Relaxed crystal structures

AlSbO3 (R3m), relaxed in r2SCAN:
{"group": "R3m", "cell": {"a": 5.394, "c": 6.781}, "sites": [["Al", "3a", 0, 0, 0], ["Sb", "3a", 0, 0, 0.4177], ["O", "9b", 0.1751, 0.8249, 0.8729]]}
